Relaxed structures from a DFT study of an O vacancy near the interface of amorphous Al2O3 on amorphous InGaZn4O7

They can include metastable forms and reference structures, such as a clean host or a free molecule. Learned potentials proposed many of the starting structures, and made any amorphous part.

A periodic cell (Al52Ga11In11O154Zn44, charge +1, net moment 1 μB), relaxed in r2SCAN:
272
Lattice="11 0 0 0 11 0 0 0 25.5228" pbc="T T T"
O 2.168 0.309 0.012
Al 3.59 1.365 -0.002
Zn 3.551 4.398 0.036
Zn 0.51 1.296 0.156
O 5.496 3.871 0.184
O 8.537 7.737 0.159
Al 10.655 4.532 0.37
Zn 2.242 6.908 0.356
Zn 10.501 7.856 0.389
Zn 5.056 8.592 0.369
Ga 6.643 0.5 0.473
In 7.531 5.804 0.629
O 7.013 9.736 0.577
O 3.187 8.822 0.813
Zn 8.568 2.369 1.335
O 6.003 7.18 1.436
O 2.978 5.574 1.469
O 10.322 1.477 1.748
O 3.848 1.897 1.714
O 6.844 1.392 2.071
O 7.745 4.031 2.072
O 0.817 7.541 2.088
In 7.738 8.444 2.085
O 10.803 4.374 2.167
In 5.702 3.22 2.318
Zn 4.459 6.485 2.405
Zn 1.304 5.606 2.575
O 8.75 6.664 2.573
Zn 2.291 8.756 2.645
Ga 3.231 0.606 2.808
Zn 10.731 10.862 2.789
O 1.723 10.634 2.958
O 9.518 9.414 3.114
Zn 10.841 2.526 3.334
O 4.898 4.876 3.389
Zn 10.482 7.677 3.537
O 3.794 7.884 3.63
O 6.891 9.525 3.638
In 8.915 4.903 3.654
Zn 6.463 0.644 3.828
O 4.554 10.915 3.769
O 5.665 2.443 4.413
O 1.925 5.508 4.453
Zn 5.192 8.972 4.485
O 10.759 0.806 4.585
Ga 8.452 9.815 4.635
O 10.12 3.529 4.801
In 3.395 3.872 4.751
O 0.957 8.495 4.787
Zn 5.741 5.822 4.899
O 9.954 6.408 5.087
Zn 2.597 7.325 5.095
Zn 1.095 10.466 5.224
O 7.85 0.393 5.338
O 7.574 5.074 5.31
Zn 4.436 0.731 5.604
O 6.414 7.452 5.609
In 0.371 4.916 5.8
Zn 9.514 1.579 5.947
Ga 8.169 6.872 6.017
O 8.95 8.701 5.965
O 2.594 0.419 6.081
O 4.691 4.683 6.128
In 6.53 3.304 6.211
O 5.082 9.867 6.21
In 10.858 8.053 6.593
O 1.836 3.646 6.657
O 3.307 7.801 6.804
Zn 6.7 10.881 6.946
Zn 1.581 1.689 7.04
O 5.5 1.516 7.066
O 8.242 2.445 7.149
Zn 5.47 8.254 7.293
O 0.87 9.708 7.28
Zn 3.013 9.726 7.284
O 0.625 6.276 7.44
O 10.766 1.527 7.6
O 8.746 6.879 7.812
Zn 4.739 5.153 8.012
O 6.312 4.079 8.233
Zn 2.449 6.86 8.221
O 6.8 9.615 8.403
Ga 2.025 3.886 8.531
Zn 4.294 1.235 8.578
Zn 9.753 2.898 8.557
O 5.613 6.809 8.55
Zn 0.122 10.879 8.634
Zn 7.041 2.38 8.811
O 2.612 2.163 8.871
Zn 7.34 5.657 8.909
O 3.907 10.348 8.908
Zn 10.267 5.771 8.957
O 3.158 5.179 9.13
In 8.387 8.535 9.229
O 0.438 4.069 9.4
O 8.838 4.479 9.357
O 9.591 10.171 9.662
O 2.336 7.8 9.828
O 5.738 1.41 9.945
O 8.603 2.058 10.073
Zn 5.724 10.254 10.071
O 1.209 0.008 10.25
O 10.432 7.198 10.256
Zn 5.543 7.3 10.416
O 7.543 7.082 10.458
In 2.879 9.646 10.67
Ga 8.611 0.383 10.802
In 2.182 1.736 10.981
Ga 8.455 3.696 11.119
Ga 1.085 7.305 11.051
Zn 3.482 5.14 11.24
O 4.785 8.871 11.245
O 6.63 3.932 11.338
O 7.267 10.283 11.272
Ga 5.439 2.501 11.391
Zn 0.433 4.431 11.374
Zn 10.836 10.029 11.425
O 3.734 3.217 11.493
O 3.523 0.345 11.796
O 9.633 4.964 11.847
Zn 8.998 6.96 11.771
O 1.718 5.808 12.03
O 4.955 6.163 11.953
O 1.224 8.845 12.047
O 0.74 2.689 12.146
O 9.796 0.444 12.189
O 9.425 8.666 12.653
Zn 6.486 5.323 12.771
O 8.467 2.658 12.875
Zn 4.744 7.868 12.985
Zn 7.763 9.591 13.017
O 5.665 1.631 13.111
Ga 10.201 2.01 13.133
Al 4.145 0.547 13.406
O 8.017 6.241 13.614
Zn 0.033 8.597 13.693
Zn 9.682 5.29 13.803
O 3.021 7.545 13.875
Al 2.013 6.09 14.023
Ga 7.125 2.437 14.108
Zn 1.586 2.7 14.144
Zn 4.32 3.285 14.053
O 6.354 8.329 14.1
O 2.727 4.444 14.216
O 0.228 6.678 14.223
O 3.213 1.683 14.27
O 6.189 4.084 14.325
O 4.239 9.994 14.32
O 0.23 1.249 14.401
O 10.528 3.724 14.388
O 7.218 10.644 14.591
O 1.249 9.631 14.841
Al 2.87 8.933 14.939
Al 7.58 7.321 14.973
Al 5.796 9.765 15.245
Al 0.375 0.007 15.551
O 7.799 1.896 15.757
O 9.055 7.828 15.842
Al 8.133 0.188 15.967
O 4.35 5.703 16.004
O 1.826 6.021 15.987
O 9.719 10.429 15.951
O 4.588 3.254 16.146
Al 10.752 3.772 16.11
Al 2.963 4.444 16.138
Al 5.895 4.78 16.052
Al 0.184 6.717 16.053
O 6.84 6.372 16.239
O 1.492 3.263 16.252
O 5.324 0.165 16.542
O 10.097 5.419 16.579
O 3.197 8.426 16.588
O 6.363 8.9 16.695
O 7.385 4.151 16.981
Al 9.736 8.973 16.967
O 0.905 0.536 17.063
Al 4.83 1.788 17.093
O 0.335 8.197 17.069
O 9.846 2.856 17.241
Al 3.506 6.5 17.4
Al 1.61 2.004 17.524
Al 7.95 2.53 17.525
Al 8.525 5.385 17.523
O 7.73 0.018 17.716
Al 6.415 7.462 17.799
Al 1.928 8.66 17.82
O 3.279 1.542 17.934
O 3.065 4.73 17.927
Al 6.07 10.246 17.965
O 6.153 2.328 18.205
O 5.018 6.557 18.436
O 7.771 6.606 18.581
O 2.42 7.206 18.626
O 9.47 9.427 18.67
O 2.207 10.038 18.843
O 1.084 2.939 18.926
O 8.772 1.9 19.101
Al 10.183 3.074 19.093
O 9.159 4.577 19.081
O 5.971 8.825 19.079
Al 8.925 0.136 19.232
Al 3.313 0.351 19.246
O 5.072 0.129 19.317
Al 2.495 4.182 19.475
Al 5.727 3.086 19.721
O 3.925 3.096 20.11
O 6.441 4.68 20.062
O 1.124 5.296 20.065
Al 8.175 5.615 20.147
Al 5.179 5.922 20.075
Al 9.992 8.492 20.06
O 0.717 8.404 20.155
O 10.667 0.244 20.27
Al 2.007 6.963 20.331
Al 1.174 10.136 20.419
O 9.342 6.976 20.477
O 3.557 5.574 20.643
Al 5.018 8.637 20.564
O 7.74 10.794 20.556
Al 6.084 0.326 20.838
O 2.441 0.418 20.799
O 10.509 3.032 20.941
O 3.29 8.334 20.988
O 5.885 2.047 21.155
O 5.833 7.152 21.191
Al 0.549 4.364 21.413
Al 10.723 1.429 21.66
O 9.511 9.171 21.652
O 5.276 9.98 21.663
Al 4.237 2.615 21.848
O 8.353 5.543 22.034
O 2.159 3.76 22.052
O 1.808 6.637 22.148
Al 9.014 7.288 22.194
Al 8.392 10.472 22.223
O 0.948 10.043 22.373
O 9.21 1.122 22.51
Al 3.265 5.33 22.505
Al 2.329 0.304 22.585
O 3.937 1.141 22.806
O 4.687 4.068 22.822
Al 2.946 8.062 22.756
O 1.041 1.599 22.944
O 6.818 0.298 23.017
O 10.773 4.799 22.969
O 7.611 7.93 23.005
Al 5.952 7.21 23.073
O 4.188 6.824 23.173
Al 8.942 4.563 23.335
O 10.411 7.479 23.31
O 7.523 3.378 23.384
Al 10.603 9.301 23.375
Al 5.05 10.557 23.387
Al 7.868 1.659 23.514
O 3.242 9.832 23.512
Al 0.797 6.333 23.664
Al 1.606 3.262 23.765
O 8.956 9.94 23.898
Al 6.013 4.202 23.998
O 2.261 5.094 24.099
O 5.74 8.86 24.109
O 6.501 5.868 24.212
O 1.917 7.849 24.251
Al 7.681 8.889 24.542
O 2.991 2.754 24.751
Al 2.107 9.551 25.031
O 5.021 0.409 25.109
O 0.365 3.134 25.1
O 9.047 4.695 25.132
O 0.28 9.532 25.107
O 7.997 1.486 25.24
O 0.322 6.097 25.444

A periodic cell (Al52Ga11In11O154Zn44), relaxed in r2SCAN:
272
Lattice="11 0 0 0 11 0 0 0 25.5228" pbc="T T T"
O 2.151 0.304 0.05
Al 3.585 1.325 0.106
O 5.638 3.956 0.183
O 8.583 7.741 0.157
Zn 0.523 1.306 0.299
Al 10.687 4.562 0.319
Zn 3.663 4.097 0.372
Zn 10.581 7.876 0.448
Zn 5.123 8.678 0.391
Ga 6.629 0.503 0.46
In 7.548 5.828 0.609
O 7.026 9.737 0.55
O 3.248 8.858 0.78
Zn 8.519 2.387 1.268
O 3.044 5.588 1.442
O 6.055 7.224 1.425
O 10.168 1.523 1.691
O 3.945 2.179 1.654
O 6.852 1.369 2.045
O 7.832 4.093 2.023
O 10.892 4.454 2.108
O 0.809 7.608 2.133
In 7.806 8.493 2.098
In 5.849 3.257 2.332
Zn 4.546 6.495 2.385
Zn 1.356 5.719 2.537
Zn 2.451 8.53 2.499
O 8.779 6.699 2.658
Zn 10.694 0.045 2.887
O 1.381 1.122 3.013
Zn 0.179 2.685 3.039
O 9.569 9.464 2.958
Ga 3.155 1.547 3.265
O 4.947 4.896 3.347
Zn 10.454 7.729 3.573
O 6.942 9.617 3.625
In 8.982 4.86 3.652
O 3.858 7.885 3.653
O 4.332 0.216 3.763
Zn 6.36 0.648 3.841
O 6.025 2.554 4.33
O 1.97 5.501 4.429
Zn 5.347 8.9 4.483
O 10.239 3.367 4.649
Ga 8.644 10.011 4.613
In 3.404 3.804 4.659
O 0.96 8.446 4.843
O 10.27 0.158 4.867
Zn 5.752 5.748 4.883
O 10.04 6.29 5.089
Zn 2.609 7.312 5.103
O 7.62 5.09 5.308
O 7.689 0.379 5.434
Zn 0.887 10.312 5.504
O 6.34 7.407 5.612
Zn 4.265 0.528 5.667
In 0.418 4.802 5.734
O 8.957 8.588 5.731
Ga 8.127 6.87 5.937
Zn 9.412 1.534 5.983
O 4.656 4.63 6.089
O 2.429 0.238 6.234
In 6.521 3.259 6.202
O 5.018 9.767 6.185
In 10.762 7.872 6.608
O 1.81 3.579 6.708
O 3.273 7.73 6.859
Zn 6.597 10.807 6.93
O 5.377 1.473 6.998
Zn 1.56 1.661 7.103
O 8.248 2.49 7.191
Zn 5.37 8.172 7.284
Zn 2.881 9.602 7.411
O 0.617 6.132 7.469
O 0.743 9.485 7.452
O 10.732 1.467 7.631
O 8.775 6.929 7.749
Zn 4.687 5.107 7.962
O 6.269 4.043 8.218
Zn 2.371 6.79 8.25
O 6.729 9.579 8.421
Zn 4.261 1.21 8.561
Zn 9.753 2.878 8.578
Ga 1.98 3.86 8.555
O 5.598 6.744 8.552
Zn 0.056 10.828 8.666
Zn 7.03 2.369 8.813
O 2.592 2.143 8.922
Zn 7.303 5.631 8.88
O 3.866 10.323 8.936
Zn 10.26 5.731 8.963
O 3.143 5.129 9.152
In 8.35 8.518 9.182
O 8.803 4.489 9.356
O 0.404 4.002 9.455
O 9.517 10.151 9.707
O 5.71 1.406 9.925
O 2.358 7.749 9.861
O 8.587 2.057 10.091
Zn 5.693 10.236 10.079
O 10.432 7.162 10.261
O 1.173 10.975 10.271
O 7.527 7.081 10.44
Zn 5.517 7.279 10.404
In 2.851 9.62 10.7
Ga 8.567 0.388 10.838
In 2.153 1.708 10.995
Ga 8.435 3.697 11.117
Ga 1.076 7.278 11.062
Zn 3.473 5.117 11.23
O 6.609 3.919 11.335
O 4.768 8.846 11.253
O 7.187 10.353 11.334
Ga 5.421 2.483 11.382
Zn 0.418 4.411 11.408
Zn 10.789 9.998 11.433
O 3.721 3.197 11.545
Zn 8.982 6.955 11.748
O 3.499 0.324 11.813
O 9.613 4.955 11.853
O 1.707 5.785 12.048
O 4.938 6.147 11.954
O 1.195 8.822 12.055
O 9.775 0.434 12.208
O 0.73 2.668 12.174
O 9.399 8.659 12.652
Zn 6.472 5.313 12.766
O 8.45 2.654 12.876
Zn 4.734 7.851 12.987
Zn 7.734 9.582 13.02
O 5.645 1.625 13.114
Ga 10.18 2.002 13.146
Al 4.133 0.538 13.415
O 7.997 6.241 13.607
Zn 0.008 8.586 13.699
Zn 9.659 5.289 13.806
O 3.007 7.537 13.874
Zn 4.3 3.279 14.018
Al 2 6.078 14.02
Ga 7.106 2.431 14.104
Zn 1.578 2.681 14.15
O 6.339 8.33 14.1
O 2.711 4.431 14.218
O 0.214 6.67 14.223
O 3.203 1.666 14.29
O 6.175 4.079 14.317
O 4.226 9.986 14.329
O 0.206 1.251 14.422
O 10.507 3.724 14.39
O 7.2 10.649 14.593
O 1.237 9.627 14.836
Al 2.857 8.924 14.938
Al 7.565 7.318 14.967
Al 5.785 9.767 15.251
Al 0.363 10.997 15.555
O 7.796 1.898 15.748
O 9.046 7.816 15.831
O 9.705 10.417 15.936
Al 8.125 0.19 15.96
Al 5.883 4.777 16.041
O 4.335 5.696 15.992
O 1.816 6.011 15.982
O 4.577 3.251 16.132
Al 10.744 3.764 16.108
Al 2.958 4.431 16.131
Al 0.177 6.71 16.051
O 6.807 6.377 16.222
O 1.482 3.252 16.25
O 5.312 0.162 16.547
O 10.094 5.413 16.579
O 3.183 8.415 16.585
O 6.382 8.911 16.693
O 7.384 4.154 16.965
Al 9.722 8.965 16.956
O 0.889 0.527 17.067
Al 4.819 1.789 17.084
O 0.324 8.194 17.061
O 9.838 2.852 17.242
Al 3.493 6.493 17.388
Al 1.601 1.994 17.525
Al 7.942 2.527 17.519
Al 8.527 5.376 17.523
O 7.727 0.045 17.709
Al 6.402 7.464 17.785
Al 1.916 8.654 17.825
O 3.272 1.54 17.928
O 3.06 4.722 17.918
Al 6.074 10.261 17.976
O 6.144 2.338 18.185
O 5.005 6.558 18.423
O 7.764 6.608 18.556
O 2.404 7.189 18.613
O 9.457 9.441 18.648
O 2.222 10.038 18.829
O 1.079 2.938 18.919
O 8.757 1.915 19.105
Al 10.178 3.077 19.099
O 9.157 4.583 19.078
O 5.955 8.825 19.061
Al 8.921 0.151 19.232
Al 3.323 0.352 19.246
O 5.081 0.143 19.33
Al 2.493 4.178 19.469
Al 5.729 3.096 19.704
O 6.437 4.694 20.038
Al 9.99 8.513 20.037
O 3.928 3.104 20.098
O 1.122 5.285 20.063
Al 8.17 5.633 20.133
Al 5.17 5.929 20.067
O 0.715 8.416 20.115
O 10.662 0.257 20.247
Al 2.001 6.956 20.32
O 9.335 6.998 20.439
Al 1.171 10.146 20.404
Al 5.006 8.645 20.547
O 7.73 10.791 20.537
O 3.55 5.582 20.635
O 2.429 0.427 20.779
Al 6.087 0.339 20.885
O 10.515 3.031 20.938
O 3.277 8.338 20.96
O 5.906 2.078 21.139
O 5.82 7.163 21.178
Al 0.56 4.354 21.42
O 9.508 9.19 21.62
Al 10.73 1.429 21.661
O 5.256 9.969 21.655
Al 4.258 2.633 21.84
O 8.342 5.582 22.002
O 2.171 3.765 22.06
O 1.796 6.652 22.129
Al 9.003 7.325 22.156
Al 8.388 10.475 22.208
O 0.94 10.054 22.343
O 9.197 1.133 22.479
Al 3.269 5.335 22.506
Al 2.334 0.317 22.57
O 3.958 1.137 22.743
Al 2.931 8.09 22.728
O 4.7 4.095 22.8
O 6.795 0.321 22.941
O 1.06 1.609 22.925
O 10.75 4.833 22.937
O 7.609 7.98 22.971
Al 5.946 7.256 23.062
O 4.174 6.849 23.168
O 7.521 3.42 23.326
Al 8.928 4.6 23.305
O 10.397 7.507 23.265
Al 10.608 9.32 23.378
Al 5.029 10.561 23.382
Al 7.836 1.694 23.451
O 3.225 9.853 23.495
Al 0.741 6.351 23.615
Al 1.675 3.246 23.792
O 8.959 9.962 23.879
Al 6.024 4.257 23.977
O 2.263 5.102 24.082
O 5.737 8.881 24.088
O 6.528 5.921 24.166
O 1.926 7.866 24.227
Al 7.712 8.888 24.541
O 3.077 2.71 24.729
Al 2.113 9.546 25.045
O 4.995 0.385 25.11
O 0.44 3.145 25.12
O 9.07 4.714 25.093
O 0.291 9.527 25.084
O 7.913 1.52 25.167
O 0.352 6.128 25.409
Zn 2.512 6.594 25.484

A periodic cell (Al52Ga11In11O154Zn44, charge +2), relaxed in HSE06:
272
Lattice="11 0 0 0 11 0 0 0 25.5228" pbc="T T T"
O 5.402 3.74 0.124
Zn 2.148 6.666 0.228
O 8.509 7.672 0.244
Al 10.549 4.591 0.288
Zn 10.499 7.877 0.449
Ga 6.575 0.494 0.478
In 7.425 5.754 0.546
Zn 5.098 8.718 0.484
O 6.987 9.729 0.657
O 3.294 9.421 0.965
O 3.759 1.573 1.311
Zn 8.414 2.473 1.266
O 2.982 5.545 1.45
O 5.991 7.169 1.45
O 10.35 1.481 1.666
O 7.849 4.167 1.923
O 6.662 1.472 2.085
O 10.828 4.46 2.053
O 0.818 7.489 2.073
Ga 3.348 0.069 2.227
In 7.786 8.367 2.152
In 5.138 2.973 2.261
Zn 4.482 6.405 2.409
Zn 1.31 5.623 2.581
Zn 2.224 8.655 2.667
Zn 10.818 10.886 2.696
O 8.875 6.743 2.917
O 9.542 9.463 2.878
O 1.724 10.552 2.946
Zn 10.818 2.744 2.979
O 4.839 4.77 3.348
O 4.622 10.685 3.481
Zn 6.505 0.282 3.607
O 3.729 7.771 3.622
Zn 10.441 7.759 3.571
In 8.828 4.819 3.699
O 7.021 9.357 3.758
O 3.984 2.288 3.998
Zn 5.174 8.895 4.358
O 1.839 5.399 4.471
Ga 8.773 10.06 4.56
O 10.36 0.216 4.738
O 10.275 3.314 4.686
O 7.252 4.077 4.777
Zn 5.932 5.498 4.842
In 3.345 3.975 4.89
O 0.855 8.259 4.89
Zn 2.564 7.247 5.137
O 7.668 0.448 5.204
Zn 4.184 0.715 5.201
Zn 0.996 10.278 5.308
O 9.603 5.944 5.421
O 6.546 7.082 5.702
O 9.163 8.703 5.718
In 0.301 4.797 5.851
O 2.515 0.266 6.033
Zn 9.534 1.579 5.951
Ga 8.294 7.114 6.112
O 5.009 9.688 6.104
O 4.785 4.565 6.186
In 6.549 3.112 6.406
O 1.882 3.596 6.623
O 5.332 1.433 6.746
O 3.341 7.675 6.826
In 10.853 7.997 6.831
Zn 6.55 10.788 6.754
Zn 1.686 1.615 7.059
Zn 5.472 8.102 7.214
Zn 3.132 9.67 7.221
O 8.287 2.29 7.284
O 0.935 9.61 7.372
O 0.674 6.162 7.465
O 10.85 1.522 7.572
O 9.004 7.226 7.871
Zn 4.798 5.123 8.037
O 6.341 3.996 8.329
Zn 2.457 6.825 8.28
O 6.773 9.616 8.303
Zn 4.371 1.224 8.463
Ga 2.061 3.854 8.519
Zn 9.867 2.86 8.626
O 5.71 6.755 8.585
Zn 0.179 10.872 8.634
O 2.681 2.143 8.838
O 3.946 10.357 8.871
Zn 7.192 2.38 8.971
Zn 10.321 5.778 9.031
O 3.195 5.137 9.122
Zn 7.336 5.612 9.066
In 8.308 8.674 9.327
O 0.49 4.003 9.423
O 8.881 4.496 9.353
O 9.656 10.199 9.682
O 5.773 1.41 9.903
O 2.45 7.768 9.891
Zn 5.742 10.278 10.023
O 8.739 2.078 10.177
O 1.265 0.02 10.256
O 10.574 7.135 10.357
Zn 5.574 7.319 10.437
O 7.6 7.102 10.476
In 2.931 9.665 10.64
Ga 8.707 0.38 10.853
In 2.234 1.739 10.975
Ga 1.206 7.302 11.134
Ga 8.519 3.698 11.198
O 4.836 8.901 11.238
O 7.364 10.213 11.175
O 6.684 3.91 11.346
Zn 3.535 5.132 11.263
Ga 5.465 2.485 11.38
Zn 0.495 4.424 11.42
Zn 10.912 10.036 11.445
O 3.775 3.21 11.458
O 3.585 0.356 11.77
Zn 9.082 6.971 11.772
O 9.688 4.957 11.877
O 5.003 6.173 11.963
O 1.792 5.787 12.087
O 1.304 8.871 12.076
O 0.787 2.663 12.155
O 9.848 0.422 12.258
O 9.47 8.675 12.664
Zn 6.518 5.318 12.801
O 8.511 2.653 12.926
Zn 4.758 7.888 12.991
Zn 7.79 9.579 13.015
O 5.714 1.615 13.087
Ga 10.252 2.011 13.169
Al 4.184 0.549 13.387
O 8.048 6.243 13.634
Zn 0.073 8.608 13.716
Zn 9.729 5.321 13.843
O 3.054 7.559 13.915
Ga 7.142 2.426 14.127
Zn 4.343 3.284 14.107
Al 2.061 6.098 14.08
O 6.384 8.337 14.097
O 3.253 1.69 14.234
Zn 1.62 2.704 14.183
O 6.195 4.068 14.342
O 2.754 4.448 14.27
O 0.277 6.695 14.263
O 4.261 10.005 14.317
O 10.584 3.744 14.397
O 0.257 1.276 14.46
O 7.238 10.644 14.593
O 1.267 9.66 14.865
Al 7.596 7.327 14.985
Al 2.885 8.961 14.961
Al 5.811 9.773 15.245
Al 0.389 0.022 15.594
O 7.784 1.886 15.785
O 9.047 7.854 15.866
Al 8.134 0.183 15.986
O 4.369 5.708 16.034
O 1.866 6.045 16.033
O 9.73 10.448 15.978
Al 10.775 3.784 16.12
Al 5.9 4.778 16.073
Al 0.221 6.73 16.093
O 4.591 3.251 16.19
Al 2.99 4.444 16.18
O 6.869 6.362 16.249
O 1.511 3.273 16.294
O 5.331 0.176 16.554
O 10.104 5.436 16.572
O 3.194 8.472 16.614
O 6.331 8.892 16.693
O 7.373 4.145 16.985
Al 9.743 8.987 16.983
O 0.922 0.548 17.102
Al 4.832 1.782 17.141
O 0.344 8.221 17.088
O 9.843 2.877 17.231
Al 3.485 6.528 17.403
Al 7.937 2.54 17.537
Al 8.505 5.401 17.496
Al 1.617 2.017 17.57
O 7.724 10.987 17.724
Al 6.406 7.469 17.805
Al 1.931 8.715 17.848
O 3.281 1.543 17.988
O 3.075 4.759 17.951
Al 6.06 10.24 17.967
O 6.147 2.326 18.259
O 4.999 6.592 18.451
O 7.751 6.6 18.583
O 2.404 7.242 18.631
O 9.483 9.435 18.686
O 2.197 10.072 18.913
O 1.068 2.975 18.953
O 8.782 1.884 19.073
Al 10.159 3.088 19.061
O 9.137 4.585 19.054
O 6.004 8.828 19.085
Al 8.91 0.126 19.225
O 5.064 0.106 19.333
Al 3.311 0.368 19.323
Al 2.489 4.23 19.487
Al 5.673 3.072 19.771
O 3.868 3.109 20.118
O 6.406 4.662 20.071
O 1.119 5.349 20.066
Al 8.164 5.626 20.12
Al 5.17 5.922 20.072
Al 10.002 8.511 20.08
O 0.723 8.439 20.211
O 10.671 0.243 20.304
Al 2.013 7.012 20.337
O 9.338 6.989 20.465
Al 5.036 8.62 20.547
Al 1.19 10.163 20.497
O 3.543 5.589 20.641
O 7.742 10.822 20.563
Al 6.077 0.316 20.846
O 2.489 0.417 20.921
O 10.426 3.061 20.908
O 3.319 8.323 20.977
O 5.743 2.006 21.206
O 5.854 7.141 21.191
Al 0.517 4.356 21.339
Al 10.651 1.465 21.629
O 9.475 9.166 21.667
O 5.301 9.952 21.662
Al 4.077 2.63 21.86
O 2.132 3.794 22.026
O 8.335 5.534 21.988
O 1.81 6.715 22.164
Al 9.004 7.288 22.179
Al 8.386 10.468 22.232
O 9.185 1.113 22.534
Al 3.241 5.355 22.483
O 0.931 10.051 22.458
Al 2.222 0.345 22.748
O 4.61 4.057 22.825
Al 2.995 8.07 22.758
O 0.928 1.694 22.872
O 10.771 4.796 22.905
O 6.828 0.245 23.002
O 3.771 1.298 23.034
O 4.199 6.799 23.148
Al 5.959 7.153 23.072
O 7.626 7.848 23.077
Al 8.906 4.531 23.26
O 10.413 7.495 23.277
O 7.488 3.335 23.357
Al 10.584 9.299 23.419
Al 5.136 10.368 23.402
Al 7.835 1.622 23.526
O 3.334 9.778 23.457
Al 0.736 6.328 23.585
Al 1.446 3.345 23.708
O 8.933 9.908 23.932
Al 5.959 4.127 23.961
O 2.197 5.162 24.069
O 6.422 5.789 24.201
O 5.772 8.773 24.168
O 2.064 7.883 24.358
Al 7.687 8.832 24.598
O 2.726 2.841 24.811
O 2.057 0.366 24.937
O 5.065 0.334 24.976
Al 3.587 1.369 25.001
O 0.167 3.181 24.998
O 8.986 4.776 25.012
Al 2.127 9.572 24.991
O 0.291 9.476 25.141
O 7.939 1.458 25.257
O 0.252 6.129 25.363
Zn 0.491 1.367 25.519
Zn 3.525 4.382 25.493
